Relaxed point defects in GaLiMg14S16 (I4/mmm)

Each is one defect in a periodic cell, named by the atoms that it adds and removes. Nearby atoms may have rearranged, and its site needn't be the most stable one. Unless it was free, the lattice is the bulk crystal's, which may come from another functional.

One S vacancy (Ga2Li2Mg28S31, charge -2), relaxed in r2SCAN:
63
Lattice="0 0 10.3765 10.3903 0 0 0 10.3903 0" pbc="T T T"
S 7.792 0.001 0
S 7.849 5.195 -0.001
S 0.032 7.836 0.001
S 5.165 5.191 2.438
S 0.036 10.389 2.419
S 2.571 2.556 2.541
S 2.572 7.836 2.549
S 5.117 10.387 2.532
Mg 7.813 0 2.566
Mg 5.177 2.631 2.581
S 7.777 2.585 2.579
Mg 10.365 2.583 2.602
Mg 2.613 5.197 2.591
Mg 7.738 5.194 2.58
S 10.384 5.195 2.563
Mg 5.174 7.755 2.585
S 7.773 7.803 2.58
Mg 10.364 7.806 2.605
Mg 2.562 0.001 2.744
S 2.581 0.002 5.185
Mg 5.194 0.002 5.18
Li 10.37 0.002 5.18
S 5.169 2.472 5.184
Mg 2.569 2.597 5.178
Mg 7.789 2.586 5.184
S 10.386 2.589 5.184
S 2.455 5.196 5.186
Ga 5.188 5.196 5.184
S 7.897 5.192 5.19
Mg 10.367 5.197 5.181
Mg 2.568 7.794 5.182
Mg 7.791 7.804 5.186
S 10.384 7.806 5.187
S 5.165 7.923 5.191
S 7.776 10.389 5.188
Mg 2.564 0.004 7.62
S 5.116 0.004 7.829
Mg 7.814 0.002 7.806
S 2.572 2.558 7.815
Mg 5.178 2.635 7.79
S 7.776 2.588 7.787
Mg 10.364 2.587 7.764
Mg 2.614 5.201 7.781
Mg 7.738 5.196 7.794
S 10.388 5.197 7.799
S 2.571 7.842 7.816
Mg 5.177 7.76 7.79
S 7.776 7.806 7.79
Mg 10.364 7.809 7.768
S 0.034 0.003 7.944
S 5.168 5.199 7.928
Ga 0.95 0.009 10.371
Mg 5.385 0.001 10.369
S 5.11 2.476 10.375
S 0.034 2.557 10.37
Mg 7.785 2.575 10.371
Mg 2.602 2.761 10.368
S 2.516 5.2 10.374
Li 5.209 5.21 10.372
Mg 10.375 5.2 10.37
Mg 2.594 7.642 10.372
Mg 7.785 7.818 10.372
S 5.108 7.915 10.374

One Ga vacancy (GaLi2Mg28S32, charge -2, atomic moments summing to 0.7 μB), relaxed in r2SCAN:
63
Lattice="0 0 10.3765 10.3903 0 0 0 10.3903 0" pbc="T T T"
S 2.687 0.002 0.001
S 5.198 2.612 0.005
S 0.005 2.687 0.002
S 2.611 5.196 0.004
S 7.784 5.194 0.005
S 10.387 7.709 0.004
S 5.194 7.783 0.003
S 7.708 10.387 0.005
Mg 2.555 0.002 2.548
Mg 0.001 2.554 2.549
S 0.003 0.002 2.641
Mg 7.838 0.003 2.558
S 2.608 2.609 2.599
Mg 5.197 2.586 2.555
S 7.786 2.606 2.596
S -0.001 5.195 2.624
Mg 2.587 5.198 2.554
Mg 7.805 5.196 2.553
Mg 0.004 7.837 2.558
S 2.607 7.787 2.599
Mg 5.197 7.803 2.552
S 7.788 7.787 2.595
S 5.197 10.388 2.625
S 5.197 5.196 2.768
Mg 5.197 0.004 5.179
Mg 2.564 2.562 5.183
Mg 7.827 2.563 5.18
S 0.001 2.659 5.189
S 5.195 2.68 5.196
Mg 0.003 5.197 5.178
S 2.678 5.192 5.195
Ga 5.198 5.199 5.18
S 7.718 5.196 5.188
S 0 7.731 5.189
S 5.197 7.72 5.186
Mg 2.564 7.825 5.182
Mg 7.829 7.827 5.18
Li -0.001 10.389 5.198
S 2.659 10.388 5.188
S 7.732 10.389 5.189
S 5.194 5.191 7.592
S 0.001 5.194 7.732
S 0 10.388 7.731
S 5.196 10.387 7.732
Mg 2.549 0.002 7.821
Mg 7.844 0.002 7.826
Mg 0 2.547 7.823
S 2.605 2.607 7.764
Mg 5.196 2.583 7.829
S 7.787 2.607 7.761
Mg 2.586 5.198 7.829
Mg 7.804 5.196 7.827
Mg 0.001 7.843 7.826
S 2.607 7.79 7.764
Mg 5.195 7.801 7.825
S 7.785 7.786 7.761
Mg 5.196 0.002 10.369
Mg 2.572 2.57 10.371
Mg 7.823 2.569 10.368
Mg 0.002 5.195 10.369
Li 5.197 5.197 10.37
Mg 2.57 7.821 10.37
Mg 7.82 7.819 10.367

One interstitial S atom (Ga2Li2Mg28S33, charge -2), loosely relaxed in r2SCAN:
65
Lattice="0 0 10.3765 10.3903 0 0 0 10.3903 0" pbc="T T T"
Mg 2.595 2.596 0.009
S 5.186 2.589 0.003
S 2.586 5.186 0.004
S 9.616 9.618 2.414
Mg 10.352 2.757 2.519
Mg 7.712 5.153 2.534
Mg 5.152 7.709 2.535
Mg 2.755 10.352 2.521
Mg 7.49 0.072 2.608
Mg 5.171 2.622 2.56
S 7.777 2.584 2.592
S 2.677 2.674 2.603
S 10.364 5.147 2.626
Mg 2.624 5.168 2.561
Mg 0.076 7.491 2.601
S 7.614 7.614 2.566
S 2.583 7.776 2.588
S 5.141 10.365 2.626
S 5.16 5.158 2.762
S 0.548 0.543 3.095
Mg 7.82 7.817 5.125
S 7.702 0.002 5.193
Mg 2.546 2.545 5.19
Mg 7.843 2.567 5.203
S 5.201 2.673 5.194
S 2.67 5.2 5.194
Ga 5.187 5.189 5.199
S 7.699 5.179 5.176
Mg 10.383 5.207 5.244
S 0.006 7.7 5.192
S 5.181 7.701 5.178
Mg 2.569 7.842 5.2
Mg 5.208 10.385 5.244
S 10.379 2.763 5.267
S 2.764 10.379 5.269
Li 10.353 10.352 5.308
S 5.181 5.181 7.619
S 7.762 7.763 7.741
S 10.375 10.374 7.68
S 2.604 2.605 7.786
Mg 5.182 2.577 7.816
S 7.764 2.6 7.767
Mg 10.382 2.563 7.778
Mg 2.578 5.182 7.817
Mg 7.784 5.184 7.802
S 10.377 5.192 7.756
S 2.599 7.765 7.764
Mg 5.184 7.783 7.803
Mg 10.374 7.799 7.765
Mg 2.564 10.383 7.78
S 5.194 10.375 7.754
Mg 7.8 10.374 7.765
Mg 7.766 2.58 10.337
Li 5.176 5.176 10.348
Mg 10.363 5.175 10.304
S 10.377 7.617 10.306
Mg 2.581 7.766 10.333
Ga 10.327 10.327 10.348
Mg 5.177 10.364 10.303
S 7.619 10.377 10.303
S 10.371 2.718 10.361
S 7.759 5.158 10.355
S 5.159 7.757 10.355
Mg 7.758 7.759 10.372
S 2.72 10.371 10.365

One interstitial Mg atom (Ga2Li2Mg29S32, charge +2), loosely relaxed in r2SCAN:
65
Lattice="0 0 10.3765 10.3903 0 0 0 10.3903 0" pbc="T T T"
S 7.83 5.223 0.026
S 5.224 7.83 0.026
S 0.054 0.054 2.367
Mg 7.53 0.143 2.369
Mg 0.143 7.532 2.37
Mg 5.169 2.624 2.548
Mg 2.625 5.169 2.548
Mg 2.597 0.006 2.586
Mg 0.007 2.598 2.585
S 2.602 2.602 2.586
S 7.775 2.585 2.577
S 10.378 5.124 2.569
Mg 7.792 5.161 2.574
S 2.585 7.774 2.576
Mg 5.163 7.791 2.574
S 5.123 10.378 2.568
S 7.914 7.916 2.692
S 5.224 5.224 2.779
Mg 9.404 9.405 4.138
S 7.654 0.03 5.212
Mg 2.61 2.611 5.158
S 5.181 2.648 5.172
Mg 7.786 2.589 5.19
S 10.366 2.64 5.166
Ga 5.118 5.12 5.181
S 7.73 5.14 5.173
Mg 10.361 5.128 5.182
S 2.644 5.183 5.173
S 0.029 7.655 5.213
S 5.142 7.729 5.172
Mg 2.59 7.787 5.188
S 2.644 10.368 5.167
Mg 5.131 10.361 5.182
Mg 7.579 7.576 5.319
Li 0.568 0.564 5.818
S 5.184 5.182 7.576
Mg 7.76 0.002 7.772
S 2.57 2.57 7.754
Mg 5.181 2.588 7.798
S 7.789 2.596 7.779
Mg 10.362 2.654 7.798
Mg 2.589 5.181 7.8
Mg 7.777 5.173 7.824
S 10.379 5.192 7.769
Mg 0.002 7.762 7.773
S 2.596 7.79 7.777
Mg 5.173 7.776 7.824
S 7.777 7.777 7.773
Mg 2.654 10.363 7.8
S 5.191 10.378 7.77
S 10.358 10.36 7.927
Mg 7.746 2.655 10.349
Mg 10.386 5.139 10.331
Mg 2.655 7.746 10.348
Mg 7.768 7.766 10.346
S 10.379 7.872 10.326
Mg 5.138 10.387 10.331
S 7.871 10.38 10.325
Ga 10.385 10.386 10.307
S 5.185 2.548 10.363
S 10.376 2.493 10.355
Mg 2.619 2.619 10.358
S 2.547 5.185 10.364
Li 5.18 5.18 10.359
S 2.492 10.377 10.356

One interstitial Mg atom (Ga2Li2Mg29S32, charge +1, atomic moments summing to 0.6 μB), loosely relaxed in r2SCAN:
65
Lattice="0 0 10.3765 10.3903 0 0 0 10.3903 0" pbc="T T T"
S 2.562 2.562 2.536
Mg 5.176 2.561 2.505
Mg 10.346 2.563 2.545
Mg 2.56 5.176 2.506
Mg 7.755 5.155 2.52
Mg 10.348 7.73 2.526
Mg 5.155 7.755 2.52
Mg 2.563 10.346 2.546
Mg 7.731 10.349 2.525
S 10.35 10.35 2.547
S 7.757 2.553 2.566
S 10.355 5.148 2.583
S 2.553 7.757 2.565
S 7.753 7.753 2.559
S 5.148 10.355 2.585
S 5.157 5.158 2.74
Mg 2.714 2.714 4.992
Mg 10.184 10.185 5
S 5.182 2.609 5.148
Mg 7.758 2.555 5.141
S 2.608 5.181 5.148
Ga 5.186 5.186 5.144
S 7.703 5.153 5.148
Mg 10.351 5.152 5.143
S 5.154 7.703 5.148
Mg 7.736 7.736 5.142
S 10.346 7.717 5.143
Mg 2.556 7.758 5.14
S 7.715 10.346 5.143
Mg 5.15 10.351 5.143
S 10.358 2.559 5.154
S 2.558 10.358 5.155
Li 1.259 1.259 6.437
S 5.145 5.145 7.55
S 2.55 2.55 7.724
S 7.73 2.561 7.732
S 10.346 5.177 7.716
S 2.561 7.73 7.732
Mg 10.343 7.746 7.749
S 7.754 7.754 7.723
S 5.178 10.346 7.715
Mg 7.747 10.344 7.748
S 10.349 10.349 7.706
Mg 5.158 2.555 7.775
Mg 2.555 5.158 7.775
Mg 7.733 5.175 7.778
Mg 5.175 7.732 7.778
Mg 10.195 2.714 7.899
Mg 2.714 10.195 7.9
S 5.148 2.533 10.33
Mg 2.583 2.584 10.336
S 2.532 5.148 10.33
Li 5.159 5.159 10.343
S 7.778 5.157 10.336
Mg 7.728 7.728 10.332
S 5.157 7.776 10.336
S 10.356 7.764 10.326
Ga 10.342 10.342 10.33
S 7.763 10.357 10.325
Mg 7.709 2.587 10.354
S 10.347 2.561 10.359
Mg 10.349 5.174 10.356
Mg 2.587 7.71 10.354
S 2.562 10.348 10.36
Mg 5.174 10.349 10.356

One interstitial Ga atom (Ga3Li2Mg28S32, charge +3), loosely relaxed in r2SCAN:
65
Lattice="0 0 10.3765 10.3903 0 0 0 10.3903 0" pbc="T T T"
S 7.845 5.229 0.011
S 5.229 7.843 0.01
Mg 7.514 0.202 2.295
Mg 0.202 7.521 2.314
S 0.014 0.017 2.514
Mg 5.16 2.63 2.54
Mg 2.632 5.159 2.539
Mg 2.615 0.009 2.603
Mg 0.01 2.617 2.603
S 2.594 2.593 2.578
S 7.786 2.59 2.568
Mg 7.799 5.122 2.556
S 10.379 5.142 2.556
S 2.592 7.785 2.57
Mg 5.124 7.798 2.557
S 5.139 10.379 2.554
S 7.893 7.903 2.674
S 5.234 5.232 2.778
Ga 9.245 9.254 3.993
S 7.754 5.142 5.147
Mg 2.6 2.601 5.167
S 5.204 2.633 5.158
Mg 7.816 2.617 5.175
S 10.382 2.64 5.161
Ga 5.106 5.111 5.167
Mg 10.363 5.114 5.154
S 2.626 5.207 5.158
Mg 2.623 7.816 5.176
S 5.15 7.75 5.15
S 10.379 7.769 5.165
S 2.651 10.38 5.16
Mg 5.123 10.364 5.151
S 7.763 10.381 5.169
Mg 7.535 7.524 5.368
Li 0.432 0.417 5.583
S 5.194 5.194 7.548
S 10.38 5.22 7.734
S 5.218 10.379 7.734
Mg 2.637 -0.001 7.754
Mg 7.787 0.004 7.775
Mg 0 2.635 7.753
S 2.587 2.586 7.757
Mg 5.189 2.594 7.785
S 7.802 2.587 7.754
Mg 2.593 5.188 7.785
Mg 7.786 5.16 7.808
Mg 0.005 7.787 7.781
S 2.586 7.801 7.753
Mg 5.162 7.786 7.807
S 7.787 7.784 7.763
S 10.379 10.377 7.85
Ga 0.002 0.002 10.201
Mg 5.128 0.003 10.303
Mg 7.755 2.666 10.32
Mg 0.005 5.135 10.306
Li 5.179 5.179 10.342
Mg 2.664 7.753 10.323
Mg 7.767 7.766 10.294
S 10.374 7.907 10.312
S 7.909 10.374 10.301
S 5.2 2.544 10.354
S 10.38 2.454 10.372
Mg 2.632 2.632 10.351
S 2.545 5.198 10.354
S 2.453 10.379 10.374

One interstitial Ga atom (Ga3Li2Mg28S32, charge +1), loosely relaxed in r2SCAN:
65
Lattice="0 0 10.3765 10.3903 0 0 0 10.3903 0" pbc="T T T"
S 10.346 10.346 2.435
Mg 5.171 2.564 2.514
Mg 2.566 5.171 2.515
Mg 7.746 5.159 2.522
Mg 5.159 7.745 2.522
Mg 10.355 7.701 2.515
Mg 7.701 10.354 2.513
S 2.561 2.562 2.55
S 7.759 2.555 2.559
Mg 10.35 2.587 2.579
S 10.35 5.154 2.553
S 2.553 7.76 2.559
S 7.763 7.763 2.551
S 5.154 10.348 2.554
Mg 2.586 10.351 2.58
S 5.156 5.154 2.722
Ga 10.11 10.117 4.917
Mg 2.697 2.697 5.037
Mg 7.777 2.57 5.146
Ga 5.187 5.188 5.144
Mg 10.361 5.161 5.144
Mg 7.717 7.717 5.136
S 10.342 7.67 5.134
Mg 2.566 7.779 5.146
S 7.669 10.343 5.133
Mg 5.16 10.362 5.144
S 5.191 2.639 5.155
S 10.351 2.698 5.173
S 2.637 5.191 5.155
S 7.694 5.157 5.152
S 5.156 7.692 5.151
S 2.699 10.352 5.173
Li 1.11 1.108 6.299
S 5.14 5.139 7.567
S 2.505 2.504 7.693
S 7.743 2.567 7.742
S 10.348 5.205 7.745
S 2.568 7.743 7.743
S 7.761 7.761 7.718
S 5.205 10.347 7.747
Mg 5.152 2.557 7.776
Mg 2.557 5.151 7.777
Mg 7.729 5.175 7.781
Mg 5.175 7.728 7.78
Mg 10.354 7.757 7.758
Mg 7.755 10.353 7.76
Mg 10.233 2.73 7.876
Mg 2.73 10.232 7.876
S 10.352 10.354 7.909
S 5.145 2.533 10.332
Mg 2.585 2.585 10.335
Mg 7.71 2.592 10.35
S 2.532 5.145 10.333
Li 5.16 5.16 10.336
S 7.787 5.155 10.34
Mg 2.593 7.709 10.349
Mg 7.723 7.721 10.328
S 5.156 7.785 10.339
S 10.354 7.797 10.335
Ga 10.346 10.346 10.324
S 7.798 10.353 10.335
S 10.352 2.526 10.372
Mg 10.354 5.174 10.351
S 2.525 10.352 10.372
Mg 5.174 10.354 10.353

One interstitial Ga atom (Ga3Li2Mg28S32, charge +2, atomic moments summing to 0.6 μB), loosely relaxed in r2SCAN:
65
Lattice="0 0 10.3765 10.3903 0 0 0 10.3903 0" pbc="T T T"
S 7.761 2.547 2.543
S 2.561 2.56 2.526
Mg 5.173 2.567 2.49
Mg 10.351 2.593 2.549
Mg 2.568 5.172 2.49
Mg 7.753 5.157 2.501
S 10.355 5.161 2.548
Mg 10.355 7.705 2.489
S 2.548 7.761 2.543
Mg 5.157 7.752 2.501
S 7.766 7.766 2.545
S 5.161 10.354 2.548
Mg 7.705 10.354 2.487
S 10.353 10.353 2.5
Mg 2.593 10.351 2.55
S 5.162 5.161 2.728
Ga 10.109 10.114 4.835
Mg 2.7 2.7 5.007
S 5.192 2.606 5.128
Mg 7.767 2.584 5.129
S 10.347 2.615 5.138
Mg 10.354 5.139 5.124
S 2.604 5.191 5.128
Ga 5.184 5.184 5.124
S 7.711 5.162 5.125
S 5.163 7.71 5.125
Mg 7.712 7.711 5.131
Mg 2.584 7.767 5.129
S 10.345 7.761 5.119
S 2.619 10.347 5.138
S 7.759 10.345 5.118
Mg 5.138 10.354 5.124
Li 1.142 1.14 6.333
S 5.14 5.139 7.524
S 2.502 2.502 7.68
Mg 5.151 2.556 7.744
S 7.74 2.563 7.727
Mg 2.557 5.151 7.744
S 10.35 5.202 7.714
S 2.563 7.741 7.727
S 7.76 7.76 7.712
Mg 10.35 7.754 7.742
S 5.202 10.348 7.715
Mg 7.754 10.349 7.742
Mg 7.73 5.174 7.752
Mg 5.175 7.729 7.752
S 10.344 10.344 7.841
Mg 10.219 2.731 7.857
Mg 2.732 10.219 7.858
Ga 10.352 10.351 10.229
S 5.147 2.514 10.302
S 10.355 2.465 10.35
Mg 2.592 2.591 10.318
Mg 7.705 2.597 10.334
S 2.513 5.146 10.302
Li 5.157 5.157 10.319
S 7.801 5.156 10.315
Mg 10.352 5.181 10.335
Mg 2.597 7.704 10.334
Mg 7.718 7.718 10.319
S 5.156 7.8 10.315
S 10.353 7.856 10.319
Mg 5.182 10.352 10.336
S 7.858 10.353 10.319
S 2.466 10.354 10.351

S in place of one Li atom (Ga2LiMg28S33, charge +1), loosely relaxed in r2SCAN:
64
Lattice="0 0 10.3765 10.3903 0 0 0 10.3903 0" pbc="T T T"
S 10.379 10.387 2.235
Mg 7.789 0 2.515
Mg 7.792 5.195 2.549
Mg 5.193 7.798 2.548
Mg 10.389 7.795 2.515
Mg 2.583 0 2.587
Mg -0.001 2.59 2.587
S 2.593 2.594 2.606
Mg 5.193 2.592 2.558
S 7.794 2.591 2.607
Mg 2.586 5.194 2.557
S 2.591 7.794 2.608
S 7.794 7.796 2.597
S 5.214 0 2.671
S 10.384 5.22 2.671
S 5.189 5.196 2.809
S 10.363 2.537 5.188
Mg 2.552 2.558 5.188
S 5.202 2.608 5.186
Mg 7.806 2.629 5.182
Mg 10.371 4.986 5.184
S 2.608 5.209 5.185
Ga 5.16 5.163 5.182
S 7.765 5.199 5.177
Mg 7.713 7.716 5.177
Mg 2.623 7.812 5.182
S 5.194 7.765 5.176
S 10.333 7.994 5.172
S 10.131 10.136 5.187
S 7.991 10.337 5.173
S 2.535 10.37 5.188
Mg 4.981 10.373 5.183
S 5.188 5.194 7.555
S 5.216 -0.001 7.693
S 10.383 5.223 7.695
Mg 2.587 0.002 7.78
Mg 7.791 0 7.848
Mg 0.001 2.594 7.781
S 2.595 2.595 7.769
Mg 5.194 2.592 7.81
S 7.794 2.591 7.756
Mg 2.587 5.194 7.809
Mg 7.791 5.194 7.81
S 2.59 7.794 7.758
Mg 5.193 7.798 7.809
S 7.798 7.798 7.755
Mg 10.389 7.797 7.847
S -0.001 0.007 8.129
S 2.628 0.006 10.374
Mg 5.202 0.003 10.372
S 7.757 0.004 10.372
Ga 0.061 0.055 10.372
S 0 2.626 10.374
Mg 2.627 2.634 10.375
S 5.194 2.576 10.372
Mg 7.766 2.624 10.37
Mg 0 5.2 10.372
S 2.572 5.201 10.37
Li 5.188 5.191 10.371
S 7.814 5.196 10.369
Mg 2.617 7.77 10.371
S 5.189 7.815 10.368
Mg 7.764 7.771 10.367
S 10.387 7.758 10.371

S in place of one Li atom (Ga2LiMg28S33, charge +3), loosely relaxed in r2SCAN:
64
Lattice="0 0 10.3765 10.3903 0 0 0 10.3903 0" pbc="T T T"
S 2.421 0 0.045
S 10.387 2.425 0.044
S 5.195 2.53 0.002
Mg 2.632 2.635 0.009
Mg 7.753 2.635 0.003
S 2.526 5.198 0.002
Mg 2.631 7.757 0.003
S 10.379 7.965 0.022
S 7.96 10.382 0.022
Mg 10.385 7.704 2.526
Mg 7.701 10.388 2.523
Mg 2.657 0.002 2.615
S 2.582 2.584 2.612
Mg 5.191 2.6 2.574
S 7.803 2.573 2.611
Mg 0 2.661 2.612
Mg 2.596 5.193 2.573
Mg 7.781 5.192 2.563
S 10.384 5.205 2.625
S 2.571 7.805 2.61
Mg 5.188 7.786 2.563
S 7.804 7.808 2.605
S 5.203 10.387 2.627
S 5.192 5.196 2.825
S 10.344 10.35 2.862
S 10.192 10.205 4.943
S 10.369 2.534 5.182
Mg 2.579 2.583 5.197
S 5.206 2.59 5.194
Mg 7.79 2.658 5.193
Mg 10.375 5.002 5.177
S 2.587 5.21 5.194
Ga 5.156 5.166 5.191
S 7.789 5.206 5.181
Mg 7.708 7.708 5.185
Mg 2.648 7.797 5.193
S 5.202 7.791 5.181
S 10.348 8.011 5.154
S 2.536 10.375 5.183
Mg 4.992 10.38 5.177
S 8.013 10.353 5.152
S 5.195 5.197 7.552
S 5.22 0 7.724
S 10.388 5.222 7.728
S 0.002 0.005 7.775
Mg 2.605 0.006 7.758
Mg 7.783 0.005 7.829
Mg 0.004 2.609 7.759
S 2.587 2.588 7.783
Mg 5.195 2.602 7.81
S 7.807 2.582 7.773
Mg 2.599 5.197 7.81
Mg 7.789 5.195 7.806
Mg 0.002 7.786 7.826
S 2.58 7.809 7.774
Mg 5.193 7.792 7.806
S 7.809 7.812 7.764
Ga 0.004 0.008 10.038
Mg 5.179 0 10.359
Li 5.18 5.185 10.369
S 7.852 5.192 10.375
Mg 10.386 5.185 10.36
Mg 7.742 7.746 10.375
S 5.188 7.856 10.375

S in place of one Li atom (Ga2LiMg28S33, charge -1), loosely relaxed in r2SCAN:
64
Lattice="0 0 10.3765 10.3903 0 0 0 10.3903 0" pbc="T T T"
S 5.18 2.538 0.009
Mg 7.743 2.585 0.044
S 10.383 2.575 0.027
Li 5.191 5.163 0.008
S 7.808 5.172 0.034
Mg 10.387 5.165 0.024
Mg 7.759 7.738 0.004
S 7.82 10.349 0.004
S 0.03 10.298 2.223
S 2.678 2.562 2.518
Mg 5.217 2.56 2.542
Mg 2.618 5.138 2.543
Mg 0.065 2.482 2.574
S 7.822 2.558 2.635
S 0.012 5.131 2.626
Mg 7.805 5.154 2.602
S 2.61 7.725 2.56
Mg 0.016 7.766 2.612
Mg 5.207 7.759 2.551
S 7.81 7.75 2.6
Mg 2.635 10.336 2.584
S 5.243 10.35 2.555
Mg 7.846 10.351 2.63
S 5.205 5.162 2.762
S 0.506 1.522 4.84
Mg 2.696 2.476 5.145
S 2.873 10.234 5.132
Mg 7.596 2.518 5.228
S 5.166 2.664 5.196
S 2.636 5.126 5.175
Ga 5.24 5.23 5.202
S 7.647 5.248 5.218
Mg 0.086 5.399 5.179
S 5.189 7.658 5.172
S 0.01 7.796 5.174
Mg 2.582 7.781 5.164
Mg 7.835 7.841 5.197
Mg 5.271 10.318 5.173
S 7.703 10.385 5.196
S 9.876 3.101 5.593
S 5.147 5.175 7.636
Mg 10.378 7.811 7.742
Mg 2.587 10.353 7.677
S 2.55 2.566 7.754
Mg 2.557 5.166 7.799
Mg 7.765 5.173 7.835
S 2.593 7.756 7.765
Mg 5.181 7.776 7.8
S 7.774 7.784 7.788
S 5.186 10.367 7.793
Mg 7.781 10.386 7.76
Mg 5.148 2.575 7.851
S 7.677 2.576 7.896
Mg 10.332 2.623 7.936
S 10.357 5.275 7.853
S 10.382 0.006 8.011
Ga 0.003 10.24 10.318
S 2.584 10.344 10.327
Mg 2.622 2.574 10.355
S 2.574 5.159 10.361
Mg 2.625 7.728 10.35
S 5.193 7.778 10.365
S 10.385 7.764 10.355
Mg 5.203 10.352 10.362

S in place of one Li atom (Ga2LiMg28S33, charge +2, atomic moments summing to 0.7 μB), loosely relaxed in r2SCAN:
64
Lattice="0 0 10.3765 10.3903 0 0 0 10.3903 0" pbc="T T T"
S 10.384 10.389 2.358
Mg 7.778 0.004 2.502
Mg 0.001 7.782 2.502
Mg 2.597 0.006 2.59
Mg 0.004 2.601 2.59
S 2.595 2.596 2.604
Mg 5.194 2.596 2.564
S 7.8 2.583 2.607
Mg 2.592 5.196 2.564
Mg 7.793 5.193 2.555
S 2.582 7.801 2.606
Mg 5.191 7.797 2.555
S 7.803 7.805 2.604
S 5.217 -0.001 2.66
S 10.385 5.222 2.659
S 5.195 5.2 2.812
S 10.363 2.526 5.186
Mg 2.561 2.566 5.187
S 5.204 2.602 5.188
Mg 7.799 2.65 5.183
Mg 10.375 4.97 5.183
S 2.599 5.21 5.188
Ga 5.154 5.157 5.181
S 7.778 5.203 5.177
Mg 7.698 7.701 5.18
Mg 2.645 7.804 5.183
S 5.198 7.78 5.177
S 10.331 8.026 5.173
S 10.139 10.144 5.167
S 8.023 10.335 5.173
S 2.522 10.368 5.186
Mg 4.964 10.378 5.184
S 5.193 5.197 7.55
S 10.384 5.227 7.706
S 5.223 10.388 7.706
Mg 2.595 0.005 7.774
Mg 0.003 2.599 7.775
S 2.593 2.595 7.77
Mg 5.193 2.595 7.806
S 7.798 2.583 7.759
Mg 2.591 5.195 7.806
Mg 7.792 5.191 7.805
S 2.581 7.8 7.758
Mg 5.189 7.796 7.805
S 7.801 7.803 7.753
Mg 7.783 0.001 7.863
Mg 10.389 7.786 7.863
S 10.386 -0.001 8.01
Ga 0.023 0.026 10.365
S 2.546 0.004 10.372
Mg 5.192 0.002 10.372
S -0.001 2.549 10.372
Mg 2.631 2.636 10.374
S 5.198 2.555 10.372
Mg 7.762 2.633 10.371
S 2.551 5.203 10.372
Li 5.185 5.188 10.371
S 7.831 5.196 10.37
Mg 10.389 5.195 10.371
Mg 2.628 7.766 10.37
S 5.191 7.834 10.369
Mg 7.751 7.756 10.369
S 10.382 7.836 10.372
S 7.832 10.387 10.372

S in place of one Mg atom (Ga2Li2Mg27S33, charge +2), loosely relaxed in r2SCAN:
64
Lattice="0 0 10.3765 10.3903 0 0 0 10.3903 0" pbc="T T T"
S 2.447 5.209 0.014
Li 5.176 5.207 0.001
S 7.953 5.219 0.007
S 10.383 7.504 0.012
S 10.378 5.399 0.081
S 10.387 10.343 2.334
S 10.385 5.209 2.388
Mg -0.001 2.558 2.607
S 2.581 2.596 2.577
Mg 5.194 2.588 2.572
S 7.807 2.601 2.574
Mg 2.64 5.188 2.601
Mg 7.74 5.19 2.605
S 2.582 7.778 2.581
Mg 5.193 7.797 2.577
S 7.806 7.778 2.578
Mg 2.612 10.381 2.616
S 5.194 10.389 2.58
Mg 7.774 10.383 2.615
S 5.192 5.193 2.745
Mg 10.389 7.824 2.671
Li 10.389 0.007 5.184
Mg 2.58 2.559 5.182
Mg 7.804 2.563 5.181
S 5.192 2.686 5.183
S 10.386 2.684 5.16
S 2.615 5.187 5.18
Ga 5.192 5.186 5.188
S 7.77 5.193 5.172
S 5.195 7.689 5.178
S 10.389 7.712 5.176
Mg 2.587 7.815 5.184
Mg 7.801 7.819 5.183
S 2.617 10.382 5.182
Mg 5.192 10.388 5.186
S 7.768 10.386 5.179
Mg 10.387 5.198 5.302
S 5.192 5.186 7.624
Mg 0 2.592 7.743
Mg 0 7.781 7.704
Mg 2.611 10.377 7.746
Mg 7.776 10.38 7.746
S 2.584 2.591 7.784
Mg 5.194 2.586 7.791
S 7.805 2.594 7.786
Mg 2.605 5.182 7.775
Mg 7.778 5.186 7.767
S 2.587 7.772 7.788
Mg 5.195 7.791 7.788
S 7.802 7.777 7.788
S 5.194 10.385 7.788
S 10.384 5.195 7.879
S -0.001 10.33 8.026
Mg 5.193 0.011 10.371
Ga 10.388 0.326 10.365
S 0.003 2.605 10.36
Mg 2.632 2.604 10.368
S 5.194 2.613 10.37
Mg 7.755 2.599 10.367
Mg 2.682 7.796 10.372
S 5.193 7.791 10.373
Mg 7.702 7.806 10.371
S 2.497 10.365 10.367
S 7.89 10.37 10.373

S in place of one Mg atom (Ga2Li2Mg27S33, charge -2), loosely relaxed in r2SCAN:
64
Lattice="0 0 10.3765 10.3903 0 0 0 10.3903 0" pbc="T T T"
S 0.096 2.259 0.023
S 5.259 2.563 0.016
Mg 2.633 2.655 0.006
S 2.623 5.188 0.001
Mg 7.906 2.601 0.058
Li 4.949 5.056 0.2
S 8.805 4.892 0.472
Mg 2.599 5.176 2.528
Mg 5.228 7.797 2.514
S 0.046 10.343 2.525
Mg 0.056 2.583 2.631
S 2.673 2.563 2.605
Mg 5.255 2.568 2.589
Mg 0.042 7.705 2.578
S 2.645 7.784 2.583
S 7.82 7.768 2.55
Mg 2.621 10.368 2.602
S 5.233 10.383 2.605
Mg 7.859 10.368 2.607
S 7.827 2.521 2.669
S 5.265 5.186 2.743
Mg 7.921 5.155 2.686
S 0.144 5.144 2.831
S 5.225 7.75 5.136
Mg 7.859 7.86 5.142
Mg 5.228 0.008 5.18
S 7.768 0.01 5.17
Mg 7.865 2.547 5.208
S 0.037 2.583 5.229
Mg 2.596 2.565 5.192
S 5.23 2.655 5.195
Mg 0.074 5.182 5.245
S 2.729 5.187 5.159
Ga 5.159 5.205 5.164
S 7.732 5.201 5.161
S 0.03 7.78 5.168
Mg 2.588 7.815 5.163
Li 0.043 10.377 5.191
S 2.691 10.387 5.18
S 5.163 5.227 7.507
Mg 7.882 5.244 7.623
Mg 7.856 0.041 7.739
S 0.016 5.205 7.693
S 2.62 7.799 7.748
S 7.819 7.901 7.672
S 0.047 0.006 7.849
Mg 2.617 0.003 7.755
S 5.223 0.039 7.753
Mg 0.047 2.63 7.817
S 2.65 2.601 7.782
Mg 5.242 2.644 7.818
S 7.832 2.633 7.805
Mg 0.016 7.781 7.751
Mg 5.224 7.815 7.786
Mg 2.568 5.203 7.854
S 7.133 5.555 9.871
Mg 7.76 7.888 10.307
S 5.132 7.951 10.342
Mg 5.223 0.038 10.368
S 7.821 0.017 10.366
Mg 2.604 7.724 10.355
S 0.002 8.016 10.357
Ga 0.128 10.345 10.373
S 2.625 10.382 10.364
